Relaxed structures: Pm-3m KZnF3(110) on F-43m BeTe(110)

1 cell of KZnF3(110) on 1 of BeTe(110), with [001] along [1-10]; the film is strained by −1.1% and −1.1% in the plane and +1.1% along its normal. The learned potential PET-MAD placed the film on the substrate, for up to three pairs of terminations. DFT then relaxed up to 6 Å on each side of the interface, with the rest of the substrate held and the rest of the film rigid, and the same atoms of each slab alone.

The interface (10 Be, 21 F, 7 K, 10 Te and 7 Zn atoms), relaxed in r2SCAN+rVV10:
55
Lattice="3.9915 0 0 0 5.6448 0 0 0 53.76" pbc="T T F"
Te 0.005 1.301 7.313
Be 2.001 2.413 7.954
Be 0.002 0.013 9.394
Te 1.998 4.237 9.477
Te 0.002 1.399 11.441
Be 1.998 2.812 11.467
Be 0 0 13.438
Te 1.996 4.234 13.438
Te 0 1.411 15.433
Be 1.996 2.822 15.433
Be 0 0 17.429
Te 1.996 4.234 17.429
Te 0 1.411 19.425
Be 1.996 2.822 19.425
Be 0.008 0 21.405
Te 2.003 4.239 21.433
Te 0 1.429 23.368
Be 1.994 2.832 23.439
Be 0.271 0.159 25.407
Te 2.053 4.189 25.5
F 0.518 1.099 26.549
Zn 1.233 2.958 27.8
F 3.263 2.911 28.197
K 3.132 0.127 28.344
F 1.229 1.562 29.386
F 1.197 4.39 29.396
Zn 1.205 0.161 30.864
F 3.203 0.161 30.942
K 3.212 2.979 30.857
F 1.21 1.573 32.295
F 1.21 4.395 32.295
K 3.205 0.162 33.737
Zn 1.21 2.984 33.737
F 3.205 2.984 33.737
F 1.21 1.573 35.179
F 1.21 4.395 35.179
Zn 1.21 0.162 36.621
F 3.205 0.162 36.621
K 3.205 2.984 36.621
F 1.21 1.573 38.063
F 1.21 4.395 38.063
K 3.205 0.162 39.505
Zn 1.21 2.984 39.505
F 3.205 2.984 39.505
F 1.21 1.573 40.947
F 1.21 4.395 40.947
F 3.205 0.138 42.388
Zn 1.209 0.162 42.395
K 3.206 3.019 42.362
F 1.209 1.71 43.663
F 1.208 4.522 43.979
Zn 1.209 2.958 45.22
K 3.202 0.333 45.333
F 3.204 3.279 45.298
F 1.207 1.536 46.437

The strained slab of Pm-3m KZnF3(110) alone (21 F, 7 K and 7 Zn atoms), relaxed in r2SCAN+rVV10:
35
Lattice="3.9915 0 0 0 5.6448 0 0 0 33.6" pbc="T T F"
F 1.242 1.575 7.001
K 3.238 0.363 8.068
F 3.238 3.308 8.13
Zn 1.242 2.997 8.213
F 1.242 4.577 9.428
F 1.242 1.757 9.771
Zn 1.242 0.202 11.023
F 3.238 0.173 11.03
K 3.238 3.058 11.062
F 1.242 1.611 12.472
F 1.242 4.434 12.472
K 3.238 0.2 13.914
Zn 1.242 3.023 13.914
F 3.238 3.023 13.914
F 1.242 1.611 15.356
F 1.242 4.434 15.356
Zn 1.242 0.2 16.798
F 3.238 0.2 16.798
K 3.238 3.023 16.798
F 1.242 1.611 18.24
F 1.242 4.434 18.24
K 3.238 0.2 19.682
Zn 1.242 3.023 19.682
F 3.238 3.023 19.682
F 1.242 1.611 21.124
F 1.242 4.434 21.124
K 3.238 3.058 22.539
Zn 1.242 0.201 22.572
F 3.238 0.176 22.565
F 1.242 1.749 23.84
F 1.241 4.561 24.157
Zn 1.242 2.997 25.397
K 3.235 0.371 25.51
F 3.237 3.317 25.476
F 1.24 1.575 26.614
